Relaxed structures from a DFT study of Ti on Si's site at the Si core of the Frank partial of vacancy type in SiC (P63mc)

They can include metastable forms and reference structures, such as a clean host or a free molecule. Learned potentials proposed many of the starting structures, and made any amorphous part.

The defect in the perfect supercell (C384Si383Ti, charge +2), relaxed in r2SCAN:
768
Lattice="15.992 -20.1532 0 15.992 20.1532 0 0 0 12.3107" pbc="T T T"
C 15.992 -18.189 0
Si 17.777 -17.628 0
C 17.777 -15.733 -0.001
C 10.661 -13.228 0
C 15.992 -13.23 0
C 21.324 -13.228 0
Si 14.215 -12.597 -0.001
Si 19.546 -12.596 -0.001
C 8.885 -10.703 0
C 14.216 -10.703 0
C 19.546 -10.703 0
Si 10.662 -10.078 0.001
Si 15.993 -10.078 0.001
Si 21.323 -10.078 0.001
C 10.662 -8.19 0
C 15.992 -8.19 0
C 21.322 -8.19 0
Si 7.109 -7.559 0.001
Si 12.44 -7.559 0.001
Si 17.769 -7.559 0.001
Si 23.099 -7.559 0.001
C 7.111 -5.665 0
C 12.44 -5.665 0
C 17.769 -5.665 0
C 23.099 -5.665 0
Si 15.992 -5.04 -0.001
Si 21.321 -5.04 -0.001
Si 26.651 -5.04 -0.001
C 5.336 -3.154 0
C 10.664 -3.152 0
C 15.993 -3.152 0
C 21.321 -3.152 0
C 26.651 -3.152 0
Si 3.558 -2.524 -0.001
Si 8.888 -2.52 -0.001
Si 14.216 -2.52 -0.001
Si 19.544 -2.52 -0.001
Si 24.873 -2.52 -0.001
C 30.075 -0.669 0.001
C 3.561 -0.629 0
C 8.889 -0.626 0
C 14.216 -0.626 0
C 19.544 -0.626 0
C 24.869 -0.626 0.001
Si 5.339 -0.003 0.001
Si 10.665 -0.002 0.001
Si 15.993 -0.001 0.001
Si 21.32 -0.001 0.002
Si 26.645 -0.003 0.002
C 5.335 1.886 0
C 10.664 1.886 0
C 15.992 1.887 0
C 21.321 1.886 0
C 26.65 1.886 0
Si 7.111 2.518 0.001
Si 12.44 2.518 0.001
Si 17.769 2.519 0.001
Si 23.098 2.518 0.001
Si 28.428 2.518 0.001
C 7.11 4.412 0
C 12.44 4.412 0
C 17.769 4.412 0
C 23.099 4.412 0
C 28.43 4.413 0
Si 15.992 5.037 -0.001
Si 21.322 5.037 -0.001
Si 26.652 5.037 -0.001
C 10.662 6.925 0
C 15.992 6.925 0
C 21.323 6.925 0
Si 8.885 7.556 -0.001
Si 14.215 7.557 -0.001
Si 19.546 7.557 -0.001
Si 24.876 7.556 -0.001
C 8.884 9.45 0
C 14.215 9.45 0
C 19.546 9.45 0
Si 10.662 10.075 0.001
Si 15.993 10.075 0.001
Si 21.324 10.074 0.001
C 10.661 11.962 0
C 15.992 11.963 0
C 21.324 11.961 0
Si 12.437 12.593 0.001
Si 17.769 12.595 0.001
C 12.436 14.486 0
C 17.768 14.491 0
Si 15.991 15.121 -0.001
C 15.992 17.026 0
Si 14.186 17.619 0
Ti 15.991 20.094 0
Si 15.099 -17.628 1.545
C 15.099 -15.733 1.545
Si 13.324 -15.114 1.539
Si 18.66 -15.114 1.538
C 13.325 -13.226 1.539
C 18.659 -13.227 1.54
Si 11.549 -12.596 1.538
Si 16.88 -12.597 1.538
C 11.55 -10.702 1.539
C 16.881 -10.703 1.539
C 22.211 -10.703 1.539
Si 7.997 -10.078 1.54
Si 13.328 -10.078 1.54
Si 18.658 -10.079 1.54
C 7.997 -8.191 1.539
C 13.327 -8.19 1.539
C 18.657 -8.191 1.539
C 23.987 -8.191 1.539
Si 9.774 -7.559 1.54
Si 15.104 -7.559 1.54
Si 20.434 -7.559 1.54
Si 25.765 -7.559 1.54
C 9.775 -5.665 1.539
C 15.104 -5.665 1.539
C 20.434 -5.665 1.539
C 25.763 -5.665 1.539
Si 7.998 -5.04 1.538
Si 13.328 -5.04 1.538
Si 18.657 -5.04 1.538
Si 23.986 -5.04 1.538
C 2.676 -3.161 1.54
C 8 -3.153 1.539
C 13.329 -3.152 1.539
C 18.657 -3.152 1.539
C 23.986 -3.152 1.54
C 29.311 -3.162 1.546
Si 6.223 -2.521 1.538
Si 11.552 -2.52 1.538
Si 16.88 -2.52 1.538
Si 22.209 -2.52 1.538
Si 27.535 -2.52 1.542
C 6.226 -0.627 1.54
C 11.553 -0.626 1.539
C 16.88 -0.626 1.539
C 22.207 -0.626 1.54
Si 8.002 -0.002 1.54
Si 13.329 -0.001 1.54
Si 18.657 -0.001 1.54
Si 23.983 -0.002 1.541
C 2.671 1.886 1.54
C 8 1.886 1.539
C 13.328 1.887 1.539
C 18.657 1.887 1.539
C 23.985 1.886 1.539
C 29.313 1.886 1.541
Si 4.447 2.519 1.541
Si 9.776 2.518 1.54
Si 15.105 2.519 1.54
Si 20.434 2.519 1.54
Si 25.763 2.518 1.54
C 4.445 4.413 1.539
C 9.775 4.412 1.538
C 15.104 4.412 1.538
C 20.434 4.412 1.539
C 25.764 4.412 1.539
Si 7.997 5.037 1.538
Si 13.327 5.037 1.538
Si 18.657 5.037 1.538
Si 23.987 5.037 1.538
C 7.997 6.925 1.539
C 13.327 6.925 1.539
C 18.657 6.925 1.539
C 23.988 6.925 1.539
Si 6.219 7.556 1.538
Si 11.55 7.556 1.538
Si 16.88 7.557 1.538
Si 22.211 7.556 1.538
C 22.212 9.45 1.539
C 11.55 9.45 1.539
C 16.881 9.45 1.539
Si 7.996 10.075 1.54
Si 13.327 10.075 1.54
Si 18.658 10.075 1.54
C 13.327 11.963 1.539
C 18.658 11.963 1.538
Si 15.104 12.595 1.539
Si 20.436 12.593 1.54
C 15.103 14.491 1.538
C 20.438 14.485 1.538
Si 13.322 15.108 1.541
Si 18.662 15.108 1.538
C 0.955 -0.669 1.648
C 27.517 -0.626 1.552
Si 2.691 -0.003 1.554
Si 29.291 -0.003 1.551
Si 16.895 17.619 1.561
C 15.991 -18.266 3.081
Si 17.77 -17.635 3.078
C 17.769 -15.741 3.076
Si 15.991 -15.114 3.078
C 10.661 -13.228 3.078
C 15.993 -13.226 3.079
C 21.324 -13.228 3.078
Si 14.215 -12.596 3.077
Si 19.546 -12.596 3.077
C 8.885 -10.703 3.078
C 14.215 -10.702 3.078
C 19.546 -10.702 3.078
Si 10.662 -10.078 3.079
Si 15.993 -10.078 3.079
Si 21.323 -10.078 3.079
C 10.662 -8.19 3.078
C 15.992 -8.19 3.078
C 21.322 -8.19 3.078
Si 7.109 -7.559 3.079
Si 12.44 -7.559 3.079
Si 17.769 -7.559 3.079
Si 23.099 -7.559 3.079
C 7.11 -5.665 3.078
C 12.44 -5.665 3.077
C 17.769 -5.665 3.077
C 23.098 -5.665 3.078
Si 5.333 -5.041 3.077
Si 10.663 -5.04 3.076
Si 15.992 -5.04 3.076
Si 21.321 -5.04 3.077
Si 26.65 -5.041 3.078
C 5.337 -3.154 3.079
C 10.664 -3.152 3.078
C 15.993 -3.152 3.078
C 21.321 -3.152 3.078
C 26.648 -3.154 3.08
Si 3.561 -2.52 3.079
Si 8.888 -2.52 3.077
Si 14.216 -2.52 3.077
Si 19.544 -2.52 3.077
Si 24.872 -2.521 3.079
C 3.579 -0.626 3.089
C 8.89 -0.626 3.078
C 14.217 -0.626 3.078
C 19.544 -0.626 3.078
C 24.866 -0.627 3.082
C 30.204 -0.629 3.08
Si 0.002 -0.003 3.101
Si 5.346 -0.001 3.084
Si 10.666 -0.002 3.079
Si 15.993 -0.001 3.079
Si 21.32 -0.001 3.079
Si 26.639 -0.001 3.086
C 5.337 1.887 3.078
C 10.664 1.886 3.078
C 15.992 1.887 3.078
C 21.321 1.887 3.078
C 26.648 1.887 3.08
Si 7.112 2.519 3.079
Si 12.441 2.518 3.079
Si 17.769 2.519 3.079
Si 23.098 2.518 3.079
Si 28.426 2.519 3.08
C 7.11 4.413 3.078
C 12.44 4.412 3.077
C 17.769 4.412 3.077
C 23.098 4.412 3.078
C 28.427 4.413 3.079
Si 5.332 5.037 3.077
Si 10.662 5.037 3.076
Si 15.992 5.037 3.076
Si 21.322 5.037 3.076
Si 26.651 5.037 3.077
C 10.662 6.925 3.078
C 15.992 6.925 3.078
C 21.322 6.925 3.078
Si 8.885 7.556 3.077
Si 14.215 7.556 3.077
Si 19.546 7.557 3.077
Si 24.876 7.557 3.077
C 8.884 9.45 3.078
C 14.215 9.45 3.078
C 19.546 9.451 3.078
Si 10.661 10.074 3.079
Si 15.992 10.075 3.079
Si 21.324 10.075 3.079
C 10.66 11.962 3.078
C 15.992 11.963 3.077
C 21.324 11.962 3.078
Si 12.437 12.592 3.08
Si 17.77 12.594 3.079
C 12.435 14.485 3.08
C 17.769 14.487 3.078
Si 15.99 15.108 3.08
C 15.989 16.991 3.085
Si 14.213 17.629 3.078
Si 15.102 -17.633 4.619
C 15.102 -15.74 4.617
Si 13.325 -15.116 4.616
Si 18.657 -15.117 4.615
C 13.326 -13.228 4.617
C 18.658 -13.229 4.617
Si 11.549 -12.596 4.615
Si 16.881 -12.596 4.616
C 11.55 -10.703 4.617
C 16.881 -10.702 4.617
C 22.211 -10.703 4.617
Si 7.997 -10.078 4.618
Si 13.328 -10.078 4.618
Si 18.658 -10.078 4.618
C 7.997 -8.19 4.617
C 13.327 -8.19 4.616
C 18.657 -8.19 4.617
C 23.987 -8.191 4.617
Si 9.775 -7.559 4.617
Si 15.105 -7.558 4.617
Si 20.434 -7.559 4.618
Si 25.764 -7.56 4.618
C 9.775 -5.665 4.616
C 15.105 -5.665 4.616
C 20.433 -5.665 4.616
C 25.762 -5.666 4.617
Si 7.998 -5.04 4.615
Si 13.328 -5.04 4.615
Si 18.657 -5.04 4.615
Si 23.985 -5.041 4.616
C 2.667 -3.151 4.616
C 8.001 -3.153 4.617
C 13.329 -3.152 4.617
C 18.657 -3.152 4.617
C 23.984 -3.153 4.618
C 29.316 -3.154 4.618
Si 6.224 -2.521 4.616
Si 11.552 -2.52 4.615
Si 16.88 -2.52 4.616
Si 22.208 -2.52 4.616
Si 27.538 -2.521 4.617
C 0.89 -0.626 4.633
C 6.231 -0.627 4.62
C 11.554 -0.626 4.616
C 16.88 -0.626 4.617
C 22.206 -0.626 4.618
C 27.536 -0.627 4.618
Si 2.671 -0.003 4.62
Si 8.005 -0.002 4.619
Si 13.329 -0.001 4.617
Si 18.656 -0.001 4.618
Si 23.981 -0.001 4.62
Si 29.314 -0.003 4.62
C 2.667 1.885 4.616
C 8 1.886 4.617
C 13.329 1.887 4.616
C 18.656 1.887 4.616
C 23.984 1.887 4.617
C 29.316 1.886 4.617
Si 4.445 2.517 4.617
Si 9.777 2.518 4.618
Si 15.105 2.519 4.617
Si 20.433 2.519 4.617
Si 25.761 2.519 4.619
C 4.443 4.412 4.616
C 9.775 4.412 4.616
C 15.105 4.412 4.616
C 20.434 4.412 4.616
C 25.762 4.413 4.617
Si 7.997 5.037 4.615
Si 13.328 5.037 4.615
Si 18.657 5.037 4.615
Si 23.986 5.037 4.616
C 7.997 6.925 4.617
C 13.327 6.925 4.617
C 18.657 6.925 4.617
C 23.987 6.925 4.617
Si 6.22 7.556 4.616
Si 11.55 7.556 4.616
Si 16.88 7.557 4.615
Si 22.211 7.557 4.616
C 11.55 9.45 4.617
C 16.881 9.45 4.617
C 22.212 9.45 4.617
Si 7.996 10.074 4.618
Si 13.327 10.074 4.618
Si 18.658 10.075 4.618
C 13.326 11.961 4.617
C 18.658 11.962 4.617
Si 15.103 12.592 4.618
Si 20.435 12.595 4.617
C 15.101 14.484 4.618
C 20.435 14.489 4.616
Si 13.324 15.111 4.616
Si 18.658 15.113 4.615
Si 16.88 17.633 4.619
C 15.99 -18.265 6.155
Si 17.769 -17.636 6.156
C 17.769 -15.741 6.155
Si 15.991 -15.116 6.154
C 10.661 -13.228 6.155
C 15.992 -13.228 6.155
C 21.324 -13.229 6.155
Si 14.215 -12.597 6.154
Si 19.546 -12.597 6.154
C 8.885 -10.703 6.156
C 14.216 -10.703 6.156
C 19.546 -10.703 6.156
Si 10.662 -10.078 6.157
Si 15.993 -10.078 6.157
Si 21.323 -10.079 6.157
C 10.662 -8.19 6.155
C 15.992 -8.19 6.155
C 21.322 -8.191 6.155
Si 7.109 -7.558 6.156
Si 12.44 -7.559 6.156
Si 17.769 -7.558 6.156
Si 23.099 -7.559 6.156
C 7.109 -5.665 6.155
C 12.44 -5.665 6.155
C 17.769 -5.665 6.155
C 23.098 -5.666 6.155
Si 5.332 -5.04 6.154
Si 10.663 -5.04 6.154
Si 15.992 -5.04 6.154
Si 21.321 -5.04 6.154
Si 26.651 -5.041 6.154
C 5.334 -3.152 6.155
C 10.665 -3.152 6.155
C 15.993 -3.152 6.155
C 21.32 -3.152 6.156
C 26.65 -3.153 6.156
Si 3.557 -2.52 6.154
Si 8.889 -2.52 6.154
Si 14.216 -2.52 6.154
Si 19.544 -2.52 6.155
Si 24.873 -2.521 6.155
C 3.561 -0.627 6.155
C 8.893 -0.627 6.155
C 14.216 -0.626 6.156
C 19.543 -0.626 6.156
C 24.872 -0.626 6.156
C 30.204 -0.627 6.156
Si -0.001 0 6.156
Si 5.338 -0.002 6.156
Si 10.667 -0.001 6.156
Si 15.993 -0.001 6.157
Si 21.319 -0.001 6.157
Si 26.649 -0.002 6.157
C 5.334 1.886 6.155
C 10.665 1.887 6.155
C 15.992 1.887 6.155
C 21.32 1.887 6.155
C 26.65 1.887 6.155
Si 7.111 2.518 6.156
Si 12.441 2.519 6.156
Si 17.769 2.519 6.156
Si 23.097 2.519 6.156
Si 28.428 2.518 6.156
C 7.109 4.412 6.155
C 12.44 4.412 6.155
C 17.769 4.412 6.155
C 23.098 4.413 6.155
C 28.428 4.412 6.155
Si 5.331 5.036 6.154
Si 10.663 5.037 6.154
Si 15.992 5.037 6.154
Si 21.321 5.037 6.154
Si 26.651 5.037 6.154
C 10.662 6.924 6.155
C 15.992 6.925 6.155
C 21.322 6.925 6.155
Si 8.885 7.556 6.154
Si 14.215 7.556 6.154
Si 19.545 7.557 6.154
Si 24.876 7.557 6.154
C 8.885 9.45 6.156
C 14.215 9.449 6.156
C 19.546 9.45 6.156
Si 10.662 10.074 6.157
Si 15.993 10.074 6.157
Si 21.323 10.075 6.157
C 10.66 11.962 6.155
C 15.992 11.961 6.155
C 21.323 11.963 6.155
Si 12.437 12.593 6.156
Si 17.769 12.594 6.156
C 12.436 14.487 6.155
C 17.769 14.488 6.155
Si 15.99 15.111 6.154
C 15.99 16.998 6.155
Si 14.213 17.632 6.155
Si 15.102 -17.633 7.693
C 15.102 -15.74 7.693
Si 13.325 -15.116 7.692
Si 18.657 -15.117 7.693
C 13.326 -13.228 7.694
C 18.658 -13.229 7.694
Si 11.549 -12.596 7.693
Si 16.881 -12.596 7.693
C 11.55 -10.703 7.695
C 16.881 -10.702 7.694
C 22.211 -10.703 7.695
Si 7.997 -10.078 7.695
Si 13.328 -10.078 7.695
Si 18.658 -10.078 7.695
C 7.997 -8.191 7.694
C 13.327 -8.19 7.694
C 18.657 -8.19 7.694
C 23.987 -8.191 7.694
Si 9.774 -7.559 7.695
Si 15.105 -7.558 7.695
Si 20.434 -7.559 7.695
Si 25.764 -7.559 7.695
C 9.775 -5.665 7.694
C 15.105 -5.665 7.694
C 20.433 -5.665 7.694
C 25.762 -5.666 7.694
Si 7.999 -5.04 7.693
Si 13.328 -5.04 7.693
Si 18.657 -5.04 7.693
Si 23.986 -5.041 7.693
C 2.667 -3.151 7.694
C 8.001 -3.153 7.694
C 13.329 -3.152 7.694
C 18.657 -3.152 7.695
C 23.984 -3.153 7.694
C 29.316 -3.154 7.693
Si 6.224 -2.521 7.692
Si 11.552 -2.52 7.693
Si 16.88 -2.52 7.693
Si 22.208 -2.52 7.693
Si 27.538 -2.521 7.693
C 0.89 -0.626 7.678
C 6.231 -0.627 7.691
C 11.554 -0.626 7.695
C 16.88 -0.626 7.695
C 22.206 -0.626 7.694
C 27.536 -0.627 7.693
Si 2.671 -0.003 7.692
Si 8.005 -0.002 7.693
Si 13.329 -0.001 7.696
Si 18.656 -0.001 7.696
Si 23.981 -0.001 7.694
Si 29.314 -0.003 7.693
C 2.667 1.886 7.693
C 8.001 1.887 7.693
C 13.329 1.887 7.694
C 18.656 1.887 7.694
C 23.984 1.887 7.693
C 29.316 1.886 7.694
Si 4.445 2.517 7.695
Si 9.777 2.518 7.695
Si 15.105 2.519 7.695
Si 20.433 2.519 7.695
Si 25.761 2.519 7.694
C 4.443 4.412 7.694
C 9.775 4.412 7.694
C 15.105 4.412 7.694
C 20.434 4.412 7.694
C 25.762 4.413 7.693
Si 7.998 5.037 7.693
Si 13.328 5.037 7.693
Si 18.657 5.037 7.693
Si 23.986 5.037 7.693
C 7.997 6.925 7.694
C 13.327 6.925 7.694
C 18.657 6.925 7.694
C 23.987 6.925 7.694
Si 6.22 7.556 7.693
Si 11.55 7.556 7.693
Si 16.88 7.557 7.693
Si 22.211 7.557 7.693
C 11.55 9.45 7.695
C 16.881 9.45 7.695
C 22.212 9.45 7.694
Si 7.996 10.074 7.695
Si 13.327 10.074 7.695
Si 18.658 10.075 7.695
C 13.326 11.961 7.694
C 18.658 11.962 7.694
Si 15.103 12.592 7.694
Si 20.435 12.595 7.695
C 15.101 14.484 7.692
C 20.436 14.489 7.694
Si 13.324 15.111 7.692
Si 18.658 15.113 7.693
Si 16.88 17.633 7.69
C 15.991 -18.267 9.23
Si 17.77 -17.635 9.233
C 17.769 -15.741 9.233
Si 15.991 -15.113 9.23
C 10.661 -13.228 9.233
C 15.993 -13.226 9.232
C 21.324 -13.228 9.233
Si 14.215 -12.596 9.232
Si 19.546 -12.596 9.232
C 8.885 -10.703 9.233
C 14.215 -10.702 9.233
C 19.546 -10.702 9.233
Si 10.662 -10.078 9.234
Si 15.993 -10.078 9.235
Si 21.323 -10.078 9.234
C 10.662 -8.19 9.233
C 15.992 -8.19 9.233
C 21.322 -8.19 9.233
Si 7.109 -7.559 9.234
Si 12.44 -7.559 9.234
Si 17.769 -7.559 9.234
Si 23.099 -7.559 9.234
C 7.11 -5.665 9.232
C 12.44 -5.665 9.233
C 17.769 -5.665 9.233
C 23.098 -5.665 9.233
Si 5.334 -5.041 9.231
Si 10.663 -5.04 9.232
Si 15.992 -5.04 9.232
Si 21.321 -5.04 9.232
Si 26.65 -5.041 9.231
C 5.337 -3.154 9.232
C 10.664 -3.152 9.233
C 15.993 -3.152 9.233
C 21.321 -3.152 9.233
C 26.648 -3.154 9.231
Si 3.561 -2.52 9.23
Si 8.888 -2.52 9.232
Si 14.216 -2.52 9.232
Si 19.544 -2.52 9.232
Si 24.872 -2.521 9.231
C 3.579 -0.626 9.222
C 8.89 -0.626 9.233
C 14.217 -0.626 9.233
C 19.544 -0.626 9.233
C 24.866 -0.627 9.23
C 30.204 -0.629 9.232
Si 0.002 -0.003 9.211
Si 5.346 -0.001 9.228
Si 10.665 -0.002 9.234
Si 15.993 -0.001 9.235
Si 21.32 -0.001 9.234
Si 26.64 -0.001 9.227
C 5.337 1.887 9.231
C 10.664 1.886 9.233
C 15.992 1.887 9.233
C 21.321 1.887 9.233
C 26.648 1.887 9.231
Si 7.112 2.519 9.233
Si 12.441 2.518 9.234
Si 17.769 2.519 9.234
Si 23.098 2.519 9.234
Si 28.426 2.519 9.232
C 7.11 4.413 9.232
C 12.44 4.412 9.233
C 17.769 4.412 9.233
C 23.098 4.412 9.233
C 28.427 4.413 9.232
Si 5.332 5.037 9.231
Si 10.662 5.037 9.232
Si 15.992 5.037 9.232
Si 21.322 5.037 9.232
Si 26.651 5.037 9.231
C 10.662 6.925 9.233
C 15.992 6.925 9.233
C 21.322 6.925 9.233
Si 8.885 7.556 9.232
Si 14.215 7.556 9.232
Si 19.546 7.557 9.232
Si 24.876 7.557 9.232
C 8.884 9.45 9.233
C 14.215 9.45 9.233
C 19.546 9.45 9.233
Si 10.661 10.074 9.234
Si 15.992 10.075 9.235
Si 21.324 10.075 9.234
C 10.66 11.962 9.233
C 15.992 11.963 9.233
C 21.324 11.962 9.232
Si 12.437 12.592 9.233
Si 17.77 12.594 9.233
C 12.435 14.485 9.231
C 17.77 14.487 9.232
Si 15.99 15.108 9.229
C 15.989 16.991 9.226
Si 14.213 17.629 9.231
C 0.956 -0.669 10.663
Si 16.895 17.619 10.748
Si 15.099 -17.628 10.767
C 15.099 -15.733 10.765
Si 13.323 -15.114 10.769
Si 18.66 -15.114 10.77
C 13.325 -13.226 10.772
C 18.659 -13.227 10.771
Si 11.549 -12.596 10.771
Si 16.88 -12.597 10.771
C 11.55 -10.702 10.772
C 16.881 -10.703 10.772
C 22.211 -10.703 10.772
Si 7.997 -10.078 10.773
Si 13.328 -10.078 10.773
Si 18.658 -10.079 10.773
C 7.997 -8.191 10.772
C 13.327 -8.19 10.772
C 18.657 -8.19 10.772
C 23.987 -8.191 10.772
Si 9.774 -7.559 10.773
Si 15.104 -7.559 10.773
Si 20.434 -7.559 10.773
Si 25.765 -7.559 10.773
C 9.775 -5.665 10.771
C 15.104 -5.665 10.772
C 20.434 -5.665 10.772
C 25.763 -5.665 10.772
Si 7.998 -5.04 10.77
Si 13.328 -5.04 10.771
Si 18.657 -5.04 10.771
Si 23.986 -5.04 10.771
C 2.676 -3.161 10.77
C 8 -3.153 10.772
C 13.329 -3.152 10.772
C 18.657 -3.152 10.772
C 23.986 -3.152 10.772
C 29.311 -3.162 10.765
Si 6.223 -2.521 10.77
Si 11.552 -2.52 10.771
Si 16.88 -2.52 10.771
Si 22.209 -2.52 10.771
Si 27.535 -2.52 10.768
C 6.227 -0.627 10.771
C 11.553 -0.626 10.772
C 16.88 -0.626 10.772
C 22.207 -0.626 10.772
C 27.517 -0.626 10.76
Si 2.691 -0.003 10.757
Si 8.002 -0.002 10.773
Si 13.329 -0.001 10.773
Si 18.657 -0.001 10.773
Si 23.983 -0.002 10.773
Si 29.292 -0.003 10.762
C 2.671 1.886 10.77
C 8 1.886 10.771
C 13.328 1.887 10.772
C 18.657 1.887 10.772
C 23.985 1.886 10.772
C 29.313 1.886 10.769
Si 4.447 2.519 10.771
Si 9.776 2.518 10.773
Si 15.105 2.519 10.773
Si 20.434 2.519 10.773
Si 25.763 2.518 10.772
C 4.445 4.413 10.771
C 9.775 4.412 10.771
C 15.104 4.412 10.772
C 20.434 4.412 10.772
C 25.764 4.412 10.772
Si 7.997 5.037 10.771
Si 13.327 5.037 10.771
Si 18.657 5.037 10.771
Si 23.987 5.037 10.771
C 7.997 6.925 10.772
C 13.327 6.925 10.772
C 18.657 6.925 10.772
C 23.988 6.925 10.772
Si 6.219 7.556 10.771
Si 11.55 7.556 10.771
Si 16.88 7.557 10.771
Si 22.211 7.556 10.771
C 22.212 9.45 10.772
C 11.55 9.45 10.772
C 16.881 9.45 10.772
Si 7.996 10.075 10.773
Si 13.327 10.075 10.773
Si 18.658 10.075 10.773
C 13.327 11.963 10.772
C 18.658 11.963 10.772
Si 15.104 12.595 10.774
Si 20.436 12.593 10.773
C 15.103 14.491 10.773
C 20.438 14.485 10.771
Si 13.322 15.108 10.768
Si 18.662 15.108 10.77
Si 15.991 -15.121 12.309
Si 5.334 -5.042 12.309
Si 10.663 -5.04 12.309
Si 5.332 5.037 12.309
Si 10.662 5.037 12.309
